Relaxed crystal structures

Rb3Ag(CN)2 (P-3m1), relaxed in r2SCAN:
{"group": "P-3m1", "cell": {"a": 5.718, "c": 7.463}, "sites": [["Ag", "1a", 0, 0, 0], ["Rb", "1b", 0, 0, 0.5], ["Rb", "2d", "1/3", "2/3", 0.1645], ["C", "2d", "1/3", "2/3", 0.5923], ["N", "2d", "1/3", "2/3", 0.7493]]}

CsRb3(CN2)2 (P-3m1), relaxed in r2SCAN:
{"group": "P-3m1", "cell": {"a": 4.888, "c": 11.535}, "sites": [["Cs", "1a", 0, 0, 0], ["Rb", "1b", 0, 0, 0.5], ["Rb", "2d", "1/3", "2/3", 0.7343], ["N", "2d", "1/3", "2/3", 0.1543], ["C", "2d", "1/3", "2/3", 0.2615], ["N", "2d", "1/3", "2/3", 0.3688]]}

RbKCN2 (P-3m1), relaxed in r2SCAN:
{"group": "P-3m1", "cell": {"a": 4.875, "c": 11.657}, "sites": [["K", "2d", "1/3", "2/3", 0.9041], ["Rb", "2d", "1/3", "2/3", 0.6002], ["N", "2d", "1/3", "2/3", 0.1367], ["C", "2d", "1/3", "2/3", 0.2428], ["N", "2d", "1/3", "2/3", 0.349]]}

RbCuCN2 (P63/mmc), no spin, relaxed in r2SCAN:
{"group": "P6_3/mmc", "cell": {"a": 5.132, "c": 11.964}, "sites": [["Rb", "2c", "1/3", "2/3", 0.25], ["Cu", "2a", 0, 0, 0], ["C", "2b", 0, 0, 0.25], ["N", "4e", 0, 0, 0.1483]]}

CsRbCN2 (P-3m1), relaxed in r2SCAN:
{"group": "P-3m1", "cell": {"a": 5.13, "c": 12.181}, "sites": [["Rb", "2d", "1/3", "2/3", 0.9043], ["Cs", "2d", "1/3", "2/3", 0.6009], ["N", "2d", "1/3", "2/3", 0.1393], ["C", "2d", "1/3", "2/3", 0.241], ["N", "2d", "1/3", "2/3", 0.3426]]}

Cs2CN2 (P-3m1), no spin, relaxed in r2SCAN:
{"group": "P-3m1", "cell": {"a": 5.098, "c": 6.839}, "sites": [["C", "1a", 0, 0, 0], ["N", "2c", 0, 0, 0.181], ["Cs", "2d", "1/3", "2/3", 0.2661]]}
